Relaxed structures from a DFT study of the Ge vacancy at the Lomer edge dislocation in Ge (Fd-3m)

They can include metastable forms and reference structures, such as a clean host or a free molecule. Learned potentials proposed many of the starting structures, and made any amorphous part.

The defect in the dipole's cell (Ge559, charge -2), relaxed in r2SCAN:
559
Lattice="19.962 -20.1924 -2.0262 19.9653 20.1924 1.9898 0 0 16.0607" pbc="T T T"
Ge 19.962 -18.029 -0.018
Ge 18.049 -16.564 -0.019
Ge 22.094 -16.596 -0.021
Ge 20.465 -12.277 -0.019
Ge 24.486 -12.272 -0.024
Ge 12.609 -12.152 -0.011
Ge 16.559 -12.22 -0.015
Ge 14.61 -10.807 -0.014
Ge 18.534 -10.8 -0.016
Ge 22.481 -10.825 -0.022
Ge 26.56 -10.849 -0.025
Ge 8.645 -6.772 -0.008
Ge 12.639 -6.771 -0.012
Ge 16.508 -6.619 -0.014
Ge 20.394 -6.49 -0.019
Ge 24.433 -6.444 -0.023
Ge 28.56 -6.3 -0.027
Ge 32.658 -6.305 -0.03
Ge 10.641 -5.473 -0.009
Ge 6.783 -5.261 -0.007
Ge 14.503 -5.264 -0.012
Ge 18.348 -5.066 -0.017
Ge 22.338 -5.031 -0.019
Ge 34.817 -4.956 -0.032
Ge 26.405 -4.941 -0.023
Ge 30.611 -4.764 -0.027
Ge 9.399 -1.303 -0.008
Ge 11.895 -1.304 -0.009
Ge 5.625 -0.817 -0.002
Ge 15.671 -0.817 -0.013
Ge 1.588 -0.74 0
Ge 19.715 -0.739 -0.012
Ge 23.774 -0.667 -0.01
Ge 37.472 -0.685 -0.032
Ge 33.373 -0.552 -0.043
Ge 27.919 -0.449 -0.007
Ge 19.659 -19.446 1.99
Ge 22.304 -15.159 1.985
Ge 18.305 -15.143 1.983
Ge 20.355 -13.709 1.984
Ge 24.404 -13.742 1.982
Ge 16.464 -13.596 1.987
Ge 14.636 -9.451 1.987
Ge 10.639 -9.434 1.992
Ge 18.546 -9.402 1.99
Ge 22.492 -9.369 1.984
Ge 26.567 -9.341 1.982
Ge 30.607 -9.334 1.979
Ge 8.63 -8.104 1.999
Ge 12.647 -8.106 1.993
Ge 16.563 -7.999 1.991
Ge 20.478 -7.922 1.988
Ge 24.496 -7.917 1.983
Ge 28.581 -7.822 1.98
Ge 10.644 -4.17 1.998
Ge 6.869 -3.898 2
Ge 14.423 -3.9 1.995
Ge 18.178 -3.643 1.989
Ge 22.171 -3.592 1.986
Ge 26.296 -3.469 1.982
Ge 34.938 -3.49 1.976
Ge 30.602 -3.222 1.979
Ge 8.873 -2.593 1.998
Ge 12.418 -2.597 1.997
Ge 5.187 -2.217 2.004
Ge 16.105 -2.22 1.992
Ge 20.059 -2.158 1.989
Ge 24.091 -2.103 1.986
Ge 37.136 -2.111 1.971
Ge 32.97 -1.96 1.975
Ge 28.252 -1.916 1.982
Ge 8.26 1.975 2.002
Ge 13.043 1.974 1.996
Ge 4.064 2.117 2.006
Ge 17.253 2.118 1.992
Ge 21.358 2.171 1.989
Ge 35.885 2.228 1.974
Ge 25.485 2.27 1.984
Ge 32.111 2.584 1.974
Ge 10.649 3.239 1.998
Ge 6.278 3.494 2.001
Ge 15.027 3.493 1.995
Ge 29.733 3.46 1.977
Ge 19.194 3.596 1.991
Ge 23.289 3.642 1.988
Ge 34.157 3.903 1.976
Ge 27.224 3.983 1.983
Ge 8.615 7.827 1.999
Ge 12.674 7.825 1.997
Ge 16.763 7.918 1.994
Ge 20.78 7.918 1.989
Ge 24.673 7.985 1.984
Ge 28.595 8.069 1.984
Ge 10.644 9.333 1.998
Ge 14.69 9.341 1.996
Ge 18.765 9.366 1.992
Ge 22.703 9.404 1.986
Ge 26.607 9.416 1.984
Ge 30.593 9.412 1.98
Ge 24.737 13.586 1.984
Ge 16.828 13.739 1.994
Ge 20.859 13.703 1.989
Ge 22.898 15.136 1.987
Ge 18.917 15.16 1.99
Ge 29.361 1.52 3.846
Ge 30.485 5.212 3.796
Ge 32.451 6.641 3.938
Ge 20.023 -18.035 3.996
Ge 18.139 -16.556 3.995
Ge 22.132 -16.592 3.994
Ge 20.464 -12.277 3.992
Ge 24.487 -12.273 3.99
Ge 12.591 -12.165 3.951
Ge 16.557 -12.221 3.993
Ge 10.641 -10.756 4.009
Ge 14.6 -10.818 3.977
Ge 18.532 -10.8 3.995
Ge 22.48 -10.826 3.99
Ge 26.56 -10.849 3.988
Ge 8.646 -6.772 4.006
Ge 12.64 -6.773 4
Ge 16.51 -6.618 3.997
Ge 20.395 -6.491 3.994
Ge 24.433 -6.444 3.989
Ge 28.561 -6.3 3.988
Ge 32.658 -6.305 3.986
Ge 10.643 -5.473 4.005
Ge 6.784 -5.261 4.007
Ge 14.504 -5.265 4.001
Ge 18.35 -5.066 3.996
Ge 22.338 -5.031 3.992
Ge 34.817 -4.956 3.983
Ge 26.405 -4.94 3.987
Ge 30.611 -4.764 3.985
Ge 9.399 -1.304 4.006
Ge 11.895 -1.305 4.004
Ge 5.626 -0.817 4.01
Ge 15.67 -0.817 3.997
Ge 1.589 -0.741 4.011
Ge 19.712 -0.741 3.993
Ge 23.773 -0.667 3.983
Ge 37.472 -0.686 3.976
Ge 33.374 -0.554 3.993
Ge 27.92 -0.442 3.967
Ge 7.856 0.556 4.009
Ge 13.438 0.555 4.003
Ge 3.745 0.695 4.013
Ge 17.553 0.694 3.999
Ge 21.609 0.745 3.995
Ge 25.673 0.832 3.991
Ge 35.58 0.81 3.986
Ge 31.814 1.277 4.027
Ge 10.646 4.775 4.005
Ge 6.421 4.958 4.008
Ge 14.87 4.955 4.001
Ge 18.947 5.03 3.994
Ge 22.939 5.052 3.988
Ge 26.766 5.295 3.984
Ge 34.409 5.257 3.974
Ge 8.586 6.305 4.006
Ge 12.703 6.303 4.003
Ge 16.846 6.447 3.999
Ge 20.889 6.484 3.992
Ge 24.75 6.62 3.995
Ge 28.661 6.755 4.011
Ge 14.687 10.847 4.003
Ge 18.761 10.82 3.999
Ge 22.698 10.798 3.994
Ge 26.595 10.762 3.989
Ge 24.673 12.213 3.992
Ge 16.757 12.27 4.001
Ge 20.768 12.275 3.996
Ge 12.672 12.367 4.004
Ge 19.092 16.596 3.998
Ge 23.078 16.555 3.995
Ge 21.198 18.039 3.995
Ge 19.669 -19.444 6.005
Ge 22.319 -15.157 6.001
Ge 18.334 -15.136 6.004
Ge 20.374 -13.702 6.003
Ge 24.412 -13.739 5.999
Ge 16.498 -13.583 6.008
Ge 14.634 -9.458 5.988
Ge 10.646 -9.422 6.015
Ge 18.546 -9.403 6.003
Ge 22.491 -9.37 5.997
Ge 26.566 -9.342 5.996
Ge 30.607 -9.336 5.993
Ge 8.631 -8.101 6.015
Ge 12.654 -8.099 6.011
Ge 16.561 -8.002 5.997
Ge 20.478 -7.922 6.001
Ge 24.495 -7.917 5.995
Ge 28.581 -7.825 5.993
Ge 10.646 -4.171 6.013
Ge 6.87 -3.897 6.014
Ge 14.424 -3.9 6.008
Ge 18.175 -3.645 6.004
Ge 22.171 -3.588 5.995
Ge 26.295 -3.464 5.986
Ge 34.95 -3.498 5.996
Ge 30.615 -3.229 5.996
Ge 8.874 -2.594 6.013
Ge 12.419 -2.597 6.012
Ge 5.188 -2.216 6.018
Ge 16.105 -2.218 6.006
Ge 20.057 -2.157 6.003
Ge 24.091 -2.096 5.992
Ge 37.14 -2.108 5.985
Ge 32.979 -1.98 5.991
Ge 28.271 -1.924 5.965
Ge 8.266 1.974 6.016
Ge 13.026 1.972 6.009
Ge 4.09 2.115 6.02
Ge 17.204 2.113 6.005
Ge 21.232 2.155 6.001
Ge 25.196 2.231 5.995
Ge 36.028 2.218 5.988
Ge 28.845 2.568 5.99
Ge 32.344 2.614 5.99
Ge 10.644 3.237 6.012
Ge 6.291 3.496 6.016
Ge 14.999 3.493 6.009
Ge 19.122 3.598 6.004
Ge 23.113 3.638 6.001
Ge 26.87 3.92 5.989
Ge 34.352 3.904 5.989
Ge 30.572 4.2 5.974
Ge 8.615 7.826 6.013
Ge 12.675 7.824 6.01
Ge 16.764 7.916 6.007
Ge 20.783 7.915 6
Ge 24.675 7.987 6.001
Ge 28.611 8.105 5.996
Ge 10.645 9.333 6.011
Ge 14.69 9.34 6.009
Ge 18.767 9.364 6.005
Ge 22.703 9.405 6.002
Ge 26.603 9.423 5.998
Ge 24.737 13.587 5.998
Ge 16.828 13.739 6.008
Ge 20.859 13.703 6.005
Ge 22.898 15.137 6.002
Ge 18.917 15.16 6.006
Ge 20.031 -18.034 8.012
Ge 18.149 -16.552 8.012
Ge 22.137 -16.591 8.009
Ge 20.475 -12.272 8.011
Ge 24.491 -12.27 8.006
Ge 16.573 -12.212 8.016
Ge 12.647 -12.094 8.019
Ge 10.641 -10.76 8.021
Ge 14.645 -10.768 8.018
Ge 18.546 -10.793 8.015
Ge 22.487 -10.821 8.008
Ge 26.562 -10.847 8.005
Ge 8.647 -6.77 8.023
Ge 12.646 -6.767 8.018
Ge 16.502 -6.633 8.016
Ge 20.394 -6.491 8.008
Ge 24.431 -6.446 8.001
Ge 28.558 -6.306 8.002
Ge 32.659 -6.311 8.001
Ge 10.645 -5.473 8.021
Ge 6.784 -5.259 8.023
Ge 14.508 -5.261 8.018
Ge 18.343 -5.074 8.012
Ge 22.338 -5.029 8.005
Ge 34.82 -4.964 8
Ge 26.404 -4.945 7.994
Ge 30.61 -4.775 7.998
Ge 9.399 -1.306 8.021
Ge 11.893 -1.307 8.02
Ge 5.629 -0.818 8.027
Ge 15.662 -0.821 8.015
Ge 1.594 -0.743 8.028
Ge 19.697 -0.749 8.012
Ge 23.744 -0.688 8.007
Ge 37.479 -0.69 7.994
Ge 27.846 -0.558 8.004
Ge 33.372 -0.552 7.995
Ge 7.859 0.557 8.024
Ge 13.431 0.556 8.016
Ge 3.751 0.696 8.028
Ge 17.539 0.694 8.013
Ge 21.582 0.746 8.01
Ge 25.621 0.828 8.004
Ge 35.599 0.821 7.997
Ge 29.359 1.316 8.008
Ge 31.846 1.321 7.996
Ge 10.645 4.775 8.019
Ge 6.427 4.959 8.023
Ge 14.863 4.956 8.016
Ge 18.933 5.033 8.011
Ge 22.914 5.056 8.008
Ge 26.753 5.27 7.999
Ge 34.454 5.265 7.996
Ge 30.601 5.46 8.003
Ge 8.589 6.307 8.022
Ge 12.7 6.305 8.019
Ge 16.838 6.45 8.016
Ge 20.875 6.49 8.011
Ge 24.744 6.614 8.007
Ge 28.617 6.779 8.007
Ge 32.584 6.77 7.998
Ge 14.687 10.845 8.017
Ge 18.761 10.819 8.013
Ge 22.697 10.8 8.009
Ge 26.595 10.767 8.004
Ge 24.672 12.217 8.006
Ge 16.757 12.269 8.015
Ge 20.767 12.275 8.012
Ge 12.673 12.364 8.018
Ge 19.095 16.598 8.013
Ge 23.08 16.557 8.01
Ge 21.2 18.041 8.009
Ge 19.669 -19.443 10.02
Ge 22.319 -15.157 10.018
Ge 18.334 -15.135 10.022
Ge 20.375 -13.701 10.019
Ge 24.412 -13.739 10.014
Ge 16.497 -13.584 10.024
Ge 14.633 -9.457 10.047
Ge 10.647 -9.422 10.026
Ge 18.548 -9.399 10.025
Ge 22.493 -9.367 10.017
Ge 26.565 -9.342 10.013
Ge 30.607 -9.337 10.01
Ge 8.632 -8.1 10.031
Ge 12.655 -8.098 10.026
Ge 16.561 -8.001 10.036
Ge 20.481 -7.917 10.021
Ge 24.497 -7.914 10.015
Ge 28.579 -7.826 10.011
Ge 10.645 -4.171 10.029
Ge 6.869 -3.898 10.031
Ge 14.422 -3.902 10.028
Ge 18.172 -3.649 10.019
Ge 22.162 -3.598 10.016
Ge 26.272 -3.498 10.011
Ge 34.944 -3.497 10.006
Ge 30.609 -3.244 10.009
Ge 8.873 -2.594 10.029
Ge 12.418 -2.598 10.028
Ge 5.188 -2.216 10.034
Ge 16.102 -2.219 10.024
Ge 20.051 -2.162 10.019
Ge 24.078 -2.108 10.016
Ge 37.14 -2.111 10.002
Ge 28.239 -1.976 10.012
Ge 32.973 -1.968 10.006
Ge 8.268 1.973 10.032
Ge 13.022 1.971 10.025
Ge 4.094 2.115 10.036
Ge 17.196 2.113 10.021
Ge 21.219 2.155 10.018
Ge 25.174 2.22 10.015
Ge 36.039 2.221 10.005
Ge 28.829 2.591 10.006
Ge 32.369 2.592 10.008
Ge 10.644 3.239 10.028
Ge 6.294 3.497 10.032
Ge 14.994 3.494 10.025
Ge 19.113 3.6 10.021
Ge 23.098 3.639 10.018
Ge 26.841 3.917 10.011
Ge 34.363 3.909 10.007
Ge 30.595 4.168 10.009
Ge 8.616 7.827 10.03
Ge 12.673 7.825 10.027
Ge 16.761 7.917 10.024
Ge 20.776 7.919 10.018
Ge 24.671 7.984 10.014
Ge 28.596 8.106 10.013
Ge 10.645 9.333 10.028
Ge 14.689 9.34 10.026
Ge 18.763 9.366 10.022
Ge 22.7 9.404 10.016
Ge 26.594 9.432 10.015
Ge 24.738 13.588 10.014
Ge 16.831 13.734 10.026
Ge 20.859 13.705 10.019
Ge 22.898 15.138 10.017
Ge 18.917 15.161 10.02
Ge 20.023 -18.034 12.028
Ge 18.139 -16.555 12.029
Ge 22.132 -16.592 12.025
Ge 20.465 -12.276 12.03
Ge 24.486 -12.272 12.024
Ge 16.557 -12.22 12.037
Ge 10.64 -10.756 12.032
Ge 18.533 -10.799 12.032
Ge 22.481 -10.824 12.025
Ge 26.559 -10.849 12.021
Ge 8.646 -6.771 12.04
Ge 12.64 -6.772 12.038
Ge 16.51 -6.616 12.038
Ge 20.396 -6.488 12.03
Ge 24.432 -6.446 12.027
Ge 28.559 -6.305 12.019
Ge 32.659 -6.31 12.016
Ge 10.643 -5.472 12.037
Ge 6.784 -5.26 12.039
Ge 14.504 -5.263 12.037
Ge 18.35 -5.063 12.033
Ge 22.339 -5.027 12.03
Ge 34.82 -4.963 12.012
Ge 26.404 -4.945 12.03
Ge 30.61 -4.774 12.021
Ge 9.399 -1.306 12.037
Ge 11.893 -1.307 12.036
Ge 5.63 -0.818 12.042
Ge 15.661 -0.82 12.031
Ge 1.595 -0.743 12.044
Ge 19.696 -0.749 12.028
Ge 23.743 -0.688 12.026
Ge 37.479 -0.69 12.01
Ge 27.845 -0.56 12.02
Ge 33.372 -0.553 12.016
Ge 7.859 0.558 12.04
Ge 13.431 0.556 12.033
Ge 3.751 0.696 12.044
Ge 17.539 0.694 12.029
Ge 21.581 0.745 12.026
Ge 25.62 0.827 12.026
Ge 35.599 0.821 12.012
Ge 29.358 1.314 12.003
Ge 31.845 1.32 12.019
Ge 10.645 4.775 12.038
Ge 6.427 4.959 12.04
Ge 14.863 4.956 12.034
Ge 18.932 5.033 12.03
Ge 22.913 5.056 12.027
Ge 26.752 5.269 12.024
Ge 34.453 5.265 12.019
Ge 30.6 5.459 12.017
Ge 8.589 6.307 12.037
Ge 12.7 6.305 12.035
Ge 16.838 6.45 12.032
Ge 20.874 6.49 12.028
Ge 24.744 6.614 12.021
Ge 28.616 6.778 12.018
Ge 32.583 6.769 12.019
Ge 14.688 10.844 12.034
Ge 18.763 10.816 12.031
Ge 22.698 10.8 12.023
Ge 26.595 10.767 12.025
Ge 24.672 12.217 12.023
Ge 16.76 12.264 12.032
Ge 20.767 12.276 12.026
Ge 12.673 12.362 12.035
Ge 19.095 16.595 12.029
Ge 23.08 16.555 12.026
Ge 21.2 18.04 12.026
Ge 12.587 -12.168 12.088
Ge 14.597 -10.82 12.059
Ge 19.659 -19.446 14.035
Ge 22.304 -15.159 14.035
Ge 18.304 -15.142 14.042
Ge 20.354 -13.709 14.037
Ge 24.403 -13.742 14.031
Ge 16.464 -13.595 14.043
Ge 14.635 -9.451 14.047
Ge 10.638 -9.433 14.05
Ge 18.546 -9.402 14.039
Ge 22.491 -9.37 14.033
Ge 26.565 -9.343 14.028
Ge 30.607 -9.336 14.025
Ge 8.63 -8.104 14.046
Ge 12.646 -8.106 14.044
Ge 16.563 -7.998 14.042
Ge 20.478 -7.921 14.035
Ge 24.495 -7.917 14.032
Ge 28.58 -7.824 14.027
Ge 10.645 -4.169 14.045
Ge 6.87 -3.897 14.047
Ge 14.423 -3.899 14.044
Ge 18.178 -3.64 14.039
Ge 22.172 -3.587 14.039
Ge 26.296 -3.465 14.037
Ge 34.95 -3.498 14.016
Ge 30.615 -3.23 14.023
Ge 8.874 -2.593 14.045
Ge 12.418 -2.596 14.045
Ge 16.105 -2.217 14.04
Ge 20.059 -2.153 14.04
Ge 24.091 -2.095 14.042
Ge 37.14 -2.108 14.02
Ge 32.978 -1.98 14.021
Ge 8.266 1.974 14.048
Ge 13.026 1.972 14.042
Ge 17.204 2.113 14.038
Ge 21.232 2.155 14.035
Ge 25.195 2.23 14.035
Ge 36.028 2.219 14.02
Ge 28.842 2.562 14.022
Ge 32.343 2.61 14.028
Ge 10.644 3.238 14.045
Ge 6.291 3.496 14.047
Ge 14.999 3.493 14.041
Ge 19.122 3.598 14.039
Ge 23.112 3.638 14.035
Ge 26.869 3.919 14.034
Ge 34.349 3.903 14.025
Ge 30.568 4.194 14.043
Ge 8.614 7.826 14.046
Ge 12.674 7.824 14.044
Ge 16.764 7.916 14.041
Ge 20.783 7.915 14.038
Ge 24.674 7.986 14.028
Ge 28.611 8.104 14.028
Ge 10.644 9.332 14.044
Ge 14.69 9.339 14.042
Ge 18.767 9.363 14.04
Ge 22.702 9.404 14.029
Ge 26.602 9.423 14.031
Ge 24.737 13.588 14.032
Ge 16.831 13.735 14.037
Ge 20.859 13.704 14.035
Ge 22.898 15.137 14.034
Ge 18.917 15.161 14.037
Ge 5.188 -2.215 14.05
Ge 28.271 -1.927 14.059
Ge 4.09 2.115 14.052
Ge 13.439 0.556 16.049
Ge 17.554 0.694 16.045
Ge 21.612 0.747 16.042
Ge 25.675 0.83 16.038
Ge 35.58 0.812 16.021
Ge 31.805 1.271 15.986
Ge 14.869 4.956 16.05
Ge 18.946 5.031 16.048
Ge 22.935 5.051 16.048
Ge 26.762 5.292 16.04
Ge 34.409 5.257 16.039
Ge 16.845 6.447 16.049
Ge 20.887 6.484 16.048
Ge 24.747 6.619 16.034
Ge 28.654 6.756 16.016
Ge 14.687 10.846 16.049
Ge 18.76 10.82 16.045
Ge 22.698 10.798 16.038
Ge 26.595 10.761 16.04
Ge 24.673 12.213 16.038
Ge 16.757 12.27 16.047
Ge 20.768 12.274 16.042
Ge 19.095 16.598 16.045
Ge 23.079 16.557 16.043
Ge 21.2 18.041 16.043
Ge 7.856 0.558 16.056
Ge 3.745 0.696 16.059
Ge 10.645 4.776 16.052
Ge 6.421 4.958 16.056
Ge 8.586 6.305 16.053
Ge 12.702 6.303 16.051
Ge 32.447 6.636 16.083
Ge 12.672 12.365 16.051
Ge 29.353 1.517 16.169
Ge 30.476 5.21 16.219
